Relaxed point defects in Cd3BeTe4 (P-43m)

Each is one defect in a periodic cell, named by the atoms that it adds and removes. Nearby atoms may have rearranged, and its site needn't be the most stable one. Unless it was free, the lattice is the bulk crystal's, which may come from another functional.

One interstitial C atom (Be6CCd18Te24, charge +4), relaxed in r2SCAN+rVV10:
49
Lattice="-6.293 -6.293 6.293 -6.293 6.293 6.293 -6.293 0 -12.5861" pbc="T T T"
Te -7.636 1.328 -7.843
Cd -9.442 -2.797 -6.295
Cd -9.426 2.765 -6.3
Be -6.323 -0.004 -6.235
Te -10.847 -5.087 -5.093
Te -4.885 1.485 -4.919
Te -7.695 -1.381 -4.758
Te -11.22 1.332 -4.755
Cd -12.345 3.499 -3.509
Cd -3.23 0.006 -3.157
Cd -9.408 0.01 -3.077
Cd -12.806 -2.794 -2.8
Cd -6.007 2.834 -2.825
Te -4.908 -1.432 -1.48
Te -11.07 -1.354 -1.293
Te -7.781 1.408 -1.326
Te -11.277 4.692 -1.285
Te -17.1 -1.229 -1.235
Te -14.333 1.205 -1.197
Be -6.292 -0.053 -0.003
C -15.735 -0.008 0.003
Cd -9.367 -3.12 0.079
Be -12.477 0.056 0.086
Cd -9.388 3.148 0.131
Te -14.367 -1.227 1.238
Te -1.516 -1.359 1.301
Te -4.795 1.404 1.316
Te -7.677 -1.429 1.474
Te -11.12 1.446 1.515
Te -7.706 4.935 1.491
Cd -6.555 2.839 2.82
Cd -6.279 -3.186 3.113
Cd -3.177 0.014 3.081
Cd -9.35 0.011 3.151
Cd -12.59 3.105 3.167
Cd -15.822 -0.062 3.53
Te -7.75 -4.848 4.766
Te -11.164 -1.356 4.798
Te -4.892 -1.376 4.755
Te -14.019 1.454 4.909
Te -7.691 1.488 4.91
Be -6.409 -6.238 6.211
Cd -9.479 -3.144 6.15
Be -6.26 0.001 6.236
Cd -9.506 3.172 6.202
Be -12.584 0.006 6.291
Te -7.603 -1.591 7.578
Te -11.144 1.452 7.668
Cd -9.357 -0.065 9.064

One interstitial C atom (Be6CCd18Te24), loosely relaxed in r2SCAN+rVV10:
49
Lattice="-6.293 -6.293 6.293 -6.293 6.293 6.293 -6.293 0 -12.5861" pbc="T T T"
Cd -9.536 -0.008 -9.307
Te -7.732 1.475 -7.731
Te -11.22 -1.48 -7.613
Cd -9.47 3.234 -6.36
Cd -9.114 -2.816 -6.346
Be -6.211 0.141 -6.308
Be -12.64 0.023 -6.221
C -12.133 -5.052 -5.057
Te -11.091 1.44 -4.895
Te -4.744 1.508 -4.896
Te -14.08 -1.379 -4.78
Te -7.548 -1.239 -4.769
Cd -12.729 -3.547 -3.607
Cd -3.172 -0.027 -3.154
Cd -12.484 3.205 -3.248
Cd -9.495 -0.021 -3.084
Cd -6.237 3.062 -3.117
Cd -15.774 -0.044 -2.96
Te -11.279 -1.603 -1.649
Te -13.9 1.501 -1.503
Te -11.123 4.94 -1.482
Te -4.861 -1.434 -1.415
Te -7.746 1.43 -1.412
Cd -9.458 -2.977 -0.058
Be -12.519 -0.06 -0.108
Be -6.288 0.021 0.033
Cd -9.449 3.188 -0.016
Be -0.362 0.129 0.212
Te -16.425 1.04 0.978
Te -13.907 -1.515 1.419
Te -11.123 1.396 1.37
Te -1.622 -1.494 1.535
Te -7.711 -1.408 1.476
Te -4.851 1.445 1.472
Te -7.736 4.847 1.458
Cd -12.51 3.127 3.095
Cd -6.315 -3.171 3.181
Cd -9.458 -0.002 3.171
Cd -6.294 3.131 3.183
Cd -15.356 -0.122 3.41
Te -7.876 -4.788 4.858
Te -11.218 -1.398 4.866
Te -7.758 1.427 4.888
Te -5.038 4.886 4.939
Te -13.899 1.567 4.989
Cd -9.503 -3.048 6.331
Cd -9.517 3.08 6.31
Be -12.571 0.023 6.389
Te -11.137 1.39 7.841

One interstitial C atom (Be6CCd18Te24, charge -2), loosely relaxed in r2SCAN+rVV10:
49
Lattice="-6.293 -6.293 6.293 -6.293 6.293 6.293 -6.293 0 -12.5861" pbc="T T T"
Te -7.71 -1.418 -11.156
Cd -9.461 -0.131 -9.405
Te -7.787 1.368 -7.689
Te -11.144 4.832 -7.721
Te -11.135 -1.527 -7.635
Cd -10.035 -3.981 -6.65
Be -12.576 -0.009 -6.251
Cd -9.436 3.126 -6.279
Be -6.226 0.013 -6.249
Be -12.354 -6.08 -6.091
C -11.121 -5.308 -5.282
Te -7.706 -1.512 -5.093
Te -4.785 1.472 -4.864
Te -11.169 1.436 -4.802
Te -10.663 -3.763 -3.793
Cd -9.38 -0.187 -3.299
Cd -6.496 -3.073 -3.097
Cd -15.742 0.008 -3.104
Cd -3.117 -0.013 -3.147
Cd -6.231 3.113 -3.087
Cd -12.578 3.227 -3.091
Cd -12.951 -2.776 -2.751
Te -7.738 1.386 -1.486
Te -11.033 4.972 -1.529
Te -4.859 -1.438 -1.436
Te -13.931 1.427 -1.437
Te -11.082 -1.22 -1.245
Cd -9.372 -3.25 -0.191
Cd -9.406 3.18 -0.09
Be -6.278 0.011 -0.007
Be -12.513 0.141 0.146
Te -13.893 -1.488 1.432
Te -7.762 -1.434 1.365
Te -7.687 4.85 1.424
Te -4.844 1.397 1.469
Te -11.118 1.619 1.532
Cd -16.298 -0.386 2.271
Cd -9.441 0.01 3.102
Cd -6.37 -3.064 3.151
Cd -6.27 3.141 3.16
Te -14.021 1.244 4.763
Te -7.701 -4.866 4.854
Te -11.11 -1.418 4.881
Te -7.722 1.41 4.86
Cd -9.443 -3.21 6.26
Be -12.553 0.08 6.302
Cd -9.425 3.155 6.319
Te -7.82 -1.403 7.703
Te -11.153 1.488 7.787

One interstitial C atom (Be6CCd18Te24, charge -4), relaxed in r2SCAN+rVV10:
49
Lattice="-6.293 -6.293 6.293 -6.293 6.293 6.293 -6.293 0 -12.5861" pbc="T T T"
Cd -9.31 -0.058 -9.315
Te -7.561 1.727 -7.984
Te -11.097 -1.495 -7.618
Be -6.067 0.313 -6.589
Be -12.575 -0.001 -6.261
Cd -9.306 3.105 -6.195
Cd -9.499 -3.065 -5.557
Te -11.506 -5.16 -5.181
Te -7.449 -1.001 -5.223
Te -11.075 1.353 -4.789
Te -13.834 -1.498 -4.731
Cd -3.359 -0.044 -3.363
C -9.427 -3.116 -3.164
Cd -11.79 -3.029 -3.167
Cd -9.442 -0.637 -3.178
Cd -6.34 3.118 -3.211
Cd -7.068 -3.007 -3.136
Cd -12.522 3.13 -3.083
Cd -15.512 -0.048 -2.939
Te -10.962 5.038 -1.663
Te -5.036 -1.491 -1.566
Te -7.801 1.351 -1.516
Te -14.174 1.711 -1.215
Te -11.406 -1.008 -1.098
Cd -9.358 -3.05 -0.757
Cd -9.567 3.103 -0.111
Be -6.308 0.005 -0.033
Be -12.79 0.295 0.283
Te -10.975 -4.567 1.21
Te -7.774 -1.492 1.33
Te -4.753 1.312 1.432
Te -7.752 4.631 1.511
Te -14.186 -1.26 1.647
Te -11.314 1.717 1.678
Cd -9.566 -0.06 3.021
Cd -6.29 -3.123 3.149
Cd -15.714 0.802 3.131
Cd -6.287 2.906 3.152
Te -7.841 -5.016 4.664
Te -4.835 4.647 4.789
Te -11.02 -1.641 4.923
Te -7.831 1.311 4.859
Te -13.671 1.142 5.187
Be -6.495 5.999 6.067
Cd -9.675 3.036 6.2
Cd -9.215 -3.247 6.382
Be -12.404 -0.297 6.528
Te -7.868 4.641 7.664
Te -11.045 1.267 7.925

One interstitial C atom (Be6CCd18Te24, charge -3, atomic moments summing to 0.6 μB), loosely relaxed in r2SCAN+rVV10:
49
Lattice="-6.293 -6.293 6.293 -6.293 6.293 6.293 -6.293 0 -12.5861" pbc="T T T"
Cd -9.308 -0.058 -9.318
Te -7.548 1.711 -7.972
Te -11.097 -1.494 -7.622
Be -6.082 0.343 -6.535
Be -12.577 -0.002 -6.27
Cd -9.307 3.099 -6.22
Cd -9.507 -3.039 -5.591
Te -7.483 -1.015 -5.177
Te -11.454 -5.15 -5.127
Te -11.085 1.379 -4.801
Te -13.848 -1.483 -4.736
Cd -3.314 -0.039 -3.314
C -9.429 -3.122 -3.162
Cd -11.827 -3.002 -3.178
Cd -9.432 -0.498 -3.158
Cd -6.321 3.117 -3.216
Cd -7.036 -3.005 -3.139
Cd -12.543 3.121 -3.083
Cd -15.566 -0.034 -2.985
Te -5.029 -1.489 -1.562
Te -11.016 5.017 -1.607
Te -7.785 1.375 -1.5
Te -14.2 1.702 -1.24
Te -11.38 -1.023 -1.133
Cd -9.354 -3.035 -0.717
Cd -9.562 3.103 -0.092
Be -6.298 -0.003 -0.024
Be -12.781 0.331 0.234
Te -10.952 -4.58 1.235
Te -7.773 -1.491 1.332
Te -4.751 1.311 1.438
Te -7.759 4.636 1.512
Te -14.141 -1.28 1.594
Te -11.318 1.707 1.66
Cd -9.565 -0.059 3.023
Cd -15.722 0.687 3.132
Cd -6.287 2.907 3.149
Cd -6.292 -3.132 3.151
Te -7.783 -5.024 4.726
Te -4.827 4.645 4.787
Te -11.021 -1.647 4.91
Te -7.828 1.311 4.852
Te -13.718 1.148 5.126
Be -6.447 5.953 6.121
Cd -9.661 3.035 6.188
Cd -9.222 -3.251 6.389
Be -12.446 -0.337 6.475
Te -7.865 4.635 7.677
Te -11.102 1.272 7.86

One interstitial C atom (Be6CCd18Te24, charge -1, atomic moments summing to 0.5 μB), loosely relaxed in r2SCAN+rVV10:
49
Lattice="-6.293 -6.293 6.293 -6.293 6.293 6.293 -6.293 0 -12.5861" pbc="T T T"
Cd -9.51 -0.029 -9.307
Te -7.752 1.467 -7.701
Te -11.224 -1.479 -7.619
Cd -9.168 -2.902 -6.316
Be -6.224 0.105 -6.334
Cd -9.429 3.271 -6.332
Be -12.644 0.025 -6.232
C -12.273 -4.98 -4.995
Te -11.078 1.444 -4.92
Te -4.742 1.47 -4.937
Te -14.098 -1.334 -4.776
Te -7.557 -1.274 -4.799
Cd -12.732 -3.477 -3.538
Cd -12.472 3.204 -3.27
Cd -3.196 -0.059 -3.19
Cd -9.479 -0.024 -3.126
Cd -6.206 3.043 -3.149
Cd -15.745 0.006 -2.917
Te -11.237 -1.601 -1.647
Te -13.823 1.508 -1.509
Te -11.106 4.932 -1.502
Te -4.873 -1.454 -1.422
Te -7.734 1.426 -1.433
Cd -9.431 -3.011 -0.07
Be -12.5 -0.076 -0.11
Be -6.285 0.022 0.026
Cd -9.446 3.185 -0.041
Be -0.432 0.214 0.251
Te -16.511 1.096 1.06
Te -13.849 -1.512 1.441
Te -11.102 1.396 1.372
Te -1.635 -1.523 1.514
Te -7.715 -1.404 1.467
Te -4.837 1.437 1.471
Te -7.721 4.812 1.458
Cd -12.532 3.108 3.091
Cd -6.331 -3.166 3.193
Cd -9.455 -0.004 3.18
Cd -6.232 3.149 3.211
Cd -15.429 -0.005 3.333
Te -7.927 -4.81 4.796
Te -11.199 -1.422 4.872
Te -7.752 1.437 4.877
Te -13.876 1.526 5.001
Te -5.01 4.917 4.965
Cd -9.462 -3.058 6.343
Cd -9.535 3.055 6.322
Be -12.56 -0.006 6.398
Te -11.151 1.381 7.858

One interstitial C atom (Be6CCd18Te24, charge +3, atomic moments summing to 0.5 μB), relaxed in r2SCAN+rVV10:
49
Lattice="-6.293 -6.293 6.293 -6.293 6.293 6.293 -6.293 0 -12.5861" pbc="T T T"
Te -7.654 1.34 -7.825
Cd -9.44 -2.877 -6.295
Cd -9.434 2.841 -6.301
Be -6.316 -0.003 -6.246
Te -10.893 -5.068 -5.063
Te -4.89 1.485 -4.902
Te -7.707 -1.388 -4.78
Te -11.208 1.338 -4.772
Cd -12.421 3.395 -3.396
Cd -3.213 0.018 -3.154
Cd -9.416 -0.001 -3.077
Cd -6.156 2.983 -2.973
Cd -12.725 -2.907 -2.917
Te -4.899 -1.418 -1.467
Te -7.765 1.436 -1.365
Te -11.092 -1.392 -1.329
Te -17.17 -1.28 -1.283
Te -11.24 4.724 -1.293
Te -14.277 1.229 -1.23
Be -0.081 0.027 -0.071
C -15.731 -0.023 -0.002
Be -6.292 -0.016 -0.002
Cd -9.378 -3.124 0.067
Be -12.506 0.027 0.071
Cd -9.39 3.13 0.131
Te -1.494 -1.39 1.33
Te -14.298 -1.278 1.278
Te -4.815 1.436 1.359
Te -7.682 -1.42 1.461
Te -11.141 1.439 1.503
Te -7.7 4.918 1.492
Cd -6.408 2.989 2.977
Cd -6.27 -3.171 3.115
Cd -9.367 0.016 3.147
Cd -3.169 0.005 3.08
Cd -12.597 3.12 3.17
Cd -15.805 -0.056 3.445
Te -7.73 -4.851 4.779
Te -11.169 -1.374 4.801
Te -4.879 -1.383 4.78
Te -14.025 1.447 4.904
Te -7.691 1.484 4.894
Cd -9.478 -3.163 6.156
Be -6.272 -0.002 6.247
Cd -9.495 3.169 6.213
Be -12.585 0.007 6.291
Te -7.64 -1.563 7.59
Te -11.143 1.447 7.673
Cd -9.37 -0.051 9.144

One interstitial C atom (Be12CCd36Te48, charge +2), relaxed in r2SCAN+rVV10:
97
Lattice="6.293 12.5861 6.293 6.293 6.293 -12.5861 -6.293 12.5861 -6.293" pbc="T T T"
Te 1.41 17.436 -14.059
Cd -3.149 15.723 -12.556
Cd 3.16 15.769 -12.594
Be 6.293 18.845 -12.584
Be 0.021 18.865 -12.59
Cd 3.154 21.963 -12.573
Cd 3.021 9.66 -12.42
Te 1.418 14.048 -11.189
Te -1.438 17.459 -11.164
Te 4.827 11.302 -11.118
Te 4.853 17.458 -11.139
Te 1.418 20.294 -11.147
Te 4.848 23.693 -11.149
Cd -0.024 15.722 -9.458
Cd 6.274 21.971 -9.45
Cd 0.028 9.429 -9.446
Cd 3.089 12.732 -9.37
Cd 6.299 15.769 -9.432
Cd 3.133 18.886 -9.424
Cd -0.001 22.02 -9.44
Cd 3.13 25.123 -9.441
Cd 6.122 9.661 -9.305
Cd 6.332 28.126 -9.323
Te 4.875 7.708 -7.764
Te 1.428 17.407 -7.754
Te 7.682 23.755 -7.767
Te 1.426 11.165 -7.736
Te 7.769 11.165 -7.68
Te -1.465 14.002 -7.722
Te 4.9 14.042 -7.702
Te 7.766 17.445 -7.702
Te 4.864 20.287 -7.716
Te 1.418 23.718 -7.71
Te 4.804 26.524 -7.654
Cd -3.008 15.952 -6.472
Cd 3.128 9.421 -6.323
Be 6.258 12.543 -6.264
Be -0.003 12.573 -6.281
Cd 9.319 15.539 -6.343
Cd 3.152 15.733 -6.296
Be 0.025 18.839 -6.326
Be 6.299 18.864 -6.298
Cd 3.16 22.028 -6.313
Be 6.269 25.141 -6.252
Te -4.974 14.324 -4.975
Te 1.4 7.746 -4.878
Te -1.471 11.147 -4.888
Te 4.83 11.108 -4.866
Te 1.439 14.005 -4.881
Te 4.88 17.429 -4.871
Te 1.48 20.239 -4.935
Te 7.773 20.292 -4.877
Te 7.653 13.943 -4.81
Te 11.045 17.119 -4.758
Te -1.39 17.459 -4.817
Te 4.848 23.722 -4.829
Cd 0.162 3.369 -3.271
Cd -0.053 21.836 -3.267
Cd 3.221 6.434 -3.204
Cd -3.226 12.547 -3.225
Cd 3.155 12.588 -3.167
Cd 3.143 18.834 -3.163
Cd 9.472 18.859 -3.175
Cd -3.116 6.295 -3.119
Cd -0.006 9.475 -3.148
Cd 0.012 15.671 -3.138
Cd 6.271 15.729 -3.127
Cd 3.115 25.155 -3.122
Te 1.469 5.01 -1.468
Te -1.48 13.966 -1.48
Te 4.931 20.232 -1.489
Te 1.535 23.417 -1.546
Te -1.429 7.761 -1.437
Te 4.884 7.751 -1.395
Te 1.439 11.164 -1.445
Te 4.865 13.988 -1.431
Te 1.438 17.4 -1.444
Te 7.761 17.426 -1.448
Te -1.435 20.233 -1.435
C 0 0.834 -0.001
Be 0.007 6.38 0.006
Cd 3.147 9.475 0
Be 6.284 12.567 0.003
Cd 3.136 15.675 -0.019
Be 0.001 18.799 0.002
Be 6.336 18.844 -0.028
Cd 3.259 21.835 0.037
Be 0.001 24.33 0.001
Te 1.438 7.771 1.438
Te 4.82 17.461 1.385
Te 1.434 20.237 1.435
Te 4.881 11.151 1.471
Te 1.474 13.978 1.476
Te 7.702 14.004 1.476
Cd 3.119 6.297 3.119
Cd 3.215 12.55 3.213
Te 4.971 14.315 4.97

One interstitial C atom (Be12CCd36Te48, charge +1, atomic moments summing to 0.5 μB), relaxed in r2SCAN+rVV10:
97
Lattice="6.293 12.5861 6.293 6.293 6.293 -12.5861 -6.293 12.5861 -6.293" pbc="T T T"
Te 1.404 17.454 -14.082
C 6.298 7.169 -12.575
Cd -3.128 15.728 -12.557
Cd 3.147 15.789 -12.618
Be 0.001 18.87 -12.602
Cd 3.155 21.973 -12.597
Be 6.296 30.677 -12.578
Cd 3.056 9.604 -12.436
Te 1.414 14.061 -11.204
Te -1.449 17.486 -11.155
Te 1.421 20.299 -11.162
Te 4.827 11.3 -11.115
Te 4.858 17.455 -11.142
Te 4.857 23.679 -11.146
Cd -0.033 15.724 -9.482
Cd 0.036 9.426 -9.431
Cd 3.111 12.744 -9.406
Cd 6.319 15.77 -9.428
Cd 3.134 18.892 -9.429
Cd 0.007 22.023 -9.442
Cd 6.301 21.974 -9.442
Cd 3.147 25.13 -9.442
Cd 6.141 9.61 -9.33
Cd 6.336 28.129 -9.347
Te 4.845 7.712 -7.753
Te 1.438 11.189 -7.752
Te 1.427 17.402 -7.767
Te 7.748 11.163 -7.684
Te -1.448 14.003 -7.746
Te 4.898 14.052 -7.699
Te 7.79 17.446 -7.7
Te 4.881 20.278 -7.714
Te 1.438 23.716 -7.71
Te 7.69 23.741 -7.741
Te 4.817 26.529 -7.663
Cd -3.032 15.899 -6.45
Cd 3.107 9.433 -6.334
Be 6.261 12.544 -6.261
Be -0.004 12.577 -6.298
Cd 9.342 15.535 -6.333
Cd 3.15 15.737 -6.291
Be 0.032 18.838 -6.327
Be 6.314 18.853 -6.28
Cd 3.181 22.02 -6.304
Be 6.273 25.134 -6.259
Te 1.385 7.768 -4.884
Te 4.825 11.107 -4.865
Te -1.488 11.163 -4.897
Te 1.434 14.007 -4.875
Te -4.939 14.391 -4.942
Te 4.876 17.428 -4.855
Te 1.486 20.24 -4.931
Te 7.76 20.29 -4.858
Te 7.659 13.943 -4.805
Te 11.048 17.11 -4.76
Te -1.388 17.454 -4.843
Te 4.856 23.714 -4.821
Cd -3.267 12.606 -3.274
Cd 0.155 3.312 -3.247
Cd 3.182 6.442 -3.192
Cd -0.032 9.493 -3.15
Cd 3.161 12.596 -3.159
Cd 9.475 18.84 -3.18
Cd -0.04 21.826 -3.244
Cd -3.103 6.254 -3.106
Cd -0.005 15.682 -3.141
Cd 6.281 15.724 -3.117
Cd 3.144 18.846 -3.147
Cd 3.115 25.132 -3.112
Te 1.476 5.005 -1.472
Te -1.482 13.958 -1.487
Te 4.923 20.242 -1.478
Te 1.531 23.408 -1.536
Te -1.433 7.762 -1.438
Te 4.888 7.756 -1.403
Te 1.444 11.162 -1.438
Te 4.877 13.986 -1.414
Te 1.442 17.389 -1.439
Te 7.765 17.421 -1.44
Te -1.439 20.21 -1.439
Be 0.012 6.364 0.006
Cd 3.171 9.487 0.019
Be 0.006 12.552 0.005
Be 6.307 12.559 0.02
Cd 3.143 15.678 0.001
Be 0.009 18.791 0.008
Be 6.326 18.843 -0.025
Cd 3.236 21.841 0.039
Te 1.452 7.768 1.441
Te 4.845 17.448 1.391
Te 4.892 11.154 1.499
Te 1.488 13.967 1.487
Te 7.739 13.999 1.462
Te 1.456 20.209 1.453
Cd 3.12 6.261 3.114
Cd 3.27 12.607 3.269
Te 4.955 14.377 4.948

One interstitial Ni atom (Be6Cd18NiTe24, charge +2, atomic moments summing to 1.7 μB), loosely relaxed in r2SCAN+rVV10:
49
Lattice="-6.293 -6.293 6.293 -6.293 6.293 6.293 -6.293 0 -12.5861" pbc="T T T"
Te -7.712 1.403 -7.766
Cd -9.418 -3.075 -6.346
Be -12.565 0.015 -6.287
Be -6.308 0.017 -6.271
Cd -9.428 3.009 -6.277
Te -7.704 -1.452 -4.855
Te -4.875 1.469 -4.87
Te -11.233 -4.824 -4.799
Te -11.156 1.411 -4.796
Cd -3.182 0.011 -3.161
Cd -12.479 3.298 -3.238
Cd -6.265 -3.122 -3.11
Cd -9.368 -0.001 -3.149
Cd -12.647 -2.989 -2.985
Cd -6.15 3.072 -2.984
Te -13.965 1.408 -1.474
Te -11.048 -1.404 -1.398
Te -4.858 -1.4 -1.42
Te -7.731 1.443 -1.397
Te -11.135 4.838 -1.362
Te -17.316 -1.297 -1.297
Cd -9.386 -3.16 0.032
Be -12.469 0.013 0.012
Be -6.29 0.013 0.028
Be -0.104 0.042 0.007
Cd -9.387 3.141 0.083
Ni -15.616 0.261 0.26
Te -13.967 -1.466 1.402
Te -1.477 -1.422 1.415
Te -4.845 1.471 1.438
Te -7.703 -1.428 1.451
Te -11.127 1.459 1.485
Te -7.687 4.902 1.484
Cd -9.367 0.036 3.144
Cd -3.175 0.005 3.121
Cd -6.273 3.162 3.141
Cd -6.29 -3.134 3.154
Cd -15.696 -0.071 3.241
Te -7.743 -4.844 4.825
Te -11.106 -1.361 4.863
Te -4.859 -1.417 4.851
Te -14.005 1.441 4.855
Te -7.667 1.49 4.885
Cd -9.448 -3.155 6.258
Be -12.578 0.024 6.303
Cd -9.462 3.145 6.259
Te -7.691 -1.471 7.684
Te -11.155 1.468 7.725
Cd -9.41 0.003 9.298

One interstitial Ni atom (Be6Cd18NiTe24, charge +4, atomic moments summing to 2.9 μB), relaxed in r2SCAN+rVV10:
49
Lattice="-6.293 -6.293 6.293 -6.293 6.293 6.293 -6.293 0 -12.5861" pbc="T T T"
Te -7.733 1.387 -7.802
Cd -9.448 -3.065 -6.314
Be -12.57 -0.01 -6.306
Be -6.337 -0.007 -6.316
Cd -9.453 2.994 -6.307
Te -11.173 -4.925 -4.907
Te -7.718 -1.443 -4.864
Te -4.909 1.457 -4.93
Te -11.178 1.387 -4.815
Cd -12.556 3.237 -3.277
Cd -3.212 0 -3.191
Cd -9.392 -0.006 -3.149
Cd -6.205 3.052 -3.054
Cd -12.652 -3.05 -3.042
Te -4.9 -1.422 -1.464
Te -17.428 -1.4 -1.4
Te -11.089 -1.433 -1.413
Te -14.034 1.354 -1.414
Te -7.755 1.436 -1.416
Te -11.216 4.796 -1.407
Cd -9.387 -3.17 0.019
Ni -15.743 0.011 0.01
Be -12.461 0 0.015
Be -6.301 0.009 -0.017
Be -0.138 -0.001 -0.044
Cd -9.421 3.153 0.02
Te -14.045 -1.414 1.376
Te -7.704 -1.428 1.419
Te -1.519 -1.439 1.38
Te -11.12 1.436 1.447
Te -4.849 1.44 1.379
Te -7.732 4.901 1.43
Cd -6.385 3.06 3.024
Cd -6.304 -3.169 3.135
Cd -9.387 0 3.137
Cd -3.215 -0.007 3.109
Cd -12.587 3.126 3.122
Cd -15.761 -0.049 3.264
Te -7.772 -4.863 4.806
Te -11.16 -1.387 4.821
Te -4.886 -1.441 4.831
Te -14.013 1.423 4.842
Te -7.694 1.456 4.885
Cd -9.476 -3.147 6.222
Cd -9.507 3.127 6.219
Be -12.592 0.002 6.277
Te -7.69 -1.503 7.659
Te -11.171 1.434 7.7
Cd -9.433 -0.047 9.274

One interstitial Ni atom (Be6Cd18NiTe24, charge +1, atomic moments summing to 0.9 μB), loosely relaxed in r2SCAN+rVV10:
49
Lattice="-6.293 -6.293 6.293 -6.293 6.293 6.293 -6.293 0 -12.5861" pbc="T T T"
Te -7.725 1.435 -7.752
Te -11.145 -1.422 -7.728
Cd -9.396 -3.027 -6.298
Be -12.584 0.004 -6.281
Be -6.287 0.055 -6.286
Cd -9.473 3.106 -6.325
Te -11.214 -4.894 -4.882
Te -13.992 -1.473 -4.871
Te -4.875 1.5 -4.853
Te -7.672 -1.398 -4.843
Te -11.161 1.437 -4.825
Cd -9.406 0.021 -3.156
Cd -3.176 0.009 -3.169
Cd -12.531 3.247 -3.181
Cd -12.576 -3.082 -3.072
Te -13.989 1.396 -1.46
Te -11.072 -1.419 -1.426
Te -4.845 -1.427 -1.435
Te -7.731 1.44 -1.416
Te -11.139 4.877 -1.401
Cd -9.399 -3.136 0.031
Be -12.523 0.007 0.005
Be -6.276 0.001 0.005
Cd -9.421 3.147 0.021
Ni -15.261 0.696 0.702
Te -13.986 -1.461 1.378
Te -7.697 -1.429 1.45
Te -1.464 -1.441 1.412
Te -11.13 1.439 1.446
Te -4.858 1.444 1.431
Te -7.735 4.873 1.442
Cd -9.409 0 3.142
Cd -3.157 0.005 3.125
Cd -6.313 3.136 3.128
Cd -6.28 -3.154 3.154
Cd -12.555 3.151 3.151
Cd -12.522 -3.147 3.261
Cd -15.667 -0.009 3.267
Te -7.737 -4.865 4.833
Te -4.865 4.832 4.835
Te -11.119 -1.395 4.886
Te -7.713 1.43 4.864
Te -13.969 1.462 4.897
Be -6.337 6.246 6.228
Cd -9.437 -3.168 6.283
Be -12.57 0.008 6.333
Cd -9.449 3.12 6.264
Te -11.129 1.437 7.748
Cd -9.437 -0.056 9.404

One interstitial Ni atom (Be6Cd18NiTe24, charge +3, atomic moments summing to 2.3 μB), relaxed in r2SCAN+rVV10:
49
Lattice="-6.293 -6.293 6.293 -6.293 6.293 6.293 -6.293 0 -12.5861" pbc="T T T"
Te -7.689 1.425 -7.762
Cd -9.416 -3.008 -6.282
Be -12.542 0.028 -6.289
Be -6.299 0.028 -6.262
Cd -9.416 3.034 -6.284
Te -11.123 -4.887 -4.88
Te -13.953 -1.469 -4.902
Te -4.864 1.482 -4.876
Te -7.686 -1.416 -4.817
Te -11.143 1.427 -4.796
Cd -12.505 3.282 -3.242
Cd -9.375 0.028 -3.118
Cd -3.185 0.023 -3.133
Cd -12.609 -3.005 -3.014
Cd -6.16 3.054 -2.994
Te -17.401 -1.366 -1.378
Te -11.057 -1.397 -1.386
Te -4.865 -1.41 -1.425
Te -14.014 1.396 -1.375
Te -7.726 1.454 -1.378
Te -11.173 4.826 -1.356
Cd -9.375 -3.135 0.048
Ni -15.703 0.013 0.044
Be -12.44 0.035 0.042
Be -6.276 0.012 0.019
Be -0.104 0.036 0.002
Cd -9.384 3.175 0.068
Te -14.001 -1.386 1.418
Te -1.478 -1.407 1.425
Te -4.818 1.454 1.413
Te -7.683 -1.416 1.461
Te -11.098 1.464 1.485
Te -7.7 4.924 1.485
Cd -6.357 3.066 3.048
Cd -3.165 0.026 3.147
Cd -6.282 -3.138 3.152
Cd -9.354 0.028 3.167
Cd -12.55 3.154 3.178
Cd -15.735 -0.021 3.295
Te -7.735 -4.829 4.844
Te -11.133 -1.361 4.849
Te -4.855 -1.413 4.852
Te -13.993 1.452 4.878
Te -7.678 1.487 4.912
Cd -9.45 -3.118 6.259
Be -12.571 0.019 6.311
Cd -9.462 3.165 6.273
Te -11.139 1.458 7.733
Cd -9.391 -0.009 9.308
